Relaxed crystal structures

KrF2 (P42/mnm), relaxed in r2SCAN:
{"group": "P4_2/mnm", "cell": {"a": 4.555, "c": 5.869}, "sites": [["Kr", "2a", 0, 0, 0], ["F", "4f", 0.2951, 0.2951, 0]]}

SeBr2 (P42/mnm), relaxed in r2SCAN:
{"group": "P4_2/mnm", "cell": {"a": 7.923, "c": 3.644}, "sites": [["Se", "2a", 0, 0, 0], ["Br", "4f", 0.1667, 0.8333, 0.5]]}

SF2 (P42/mnm), relaxed in r2SCAN:
{"group": "P4_2/mnm", "cell": {"a": 6.869, "c": 2.895}, "sites": [["S", "2a", 0, 0, 0], ["F", "4f", 0.1344, 0.8656, 0.5]]}
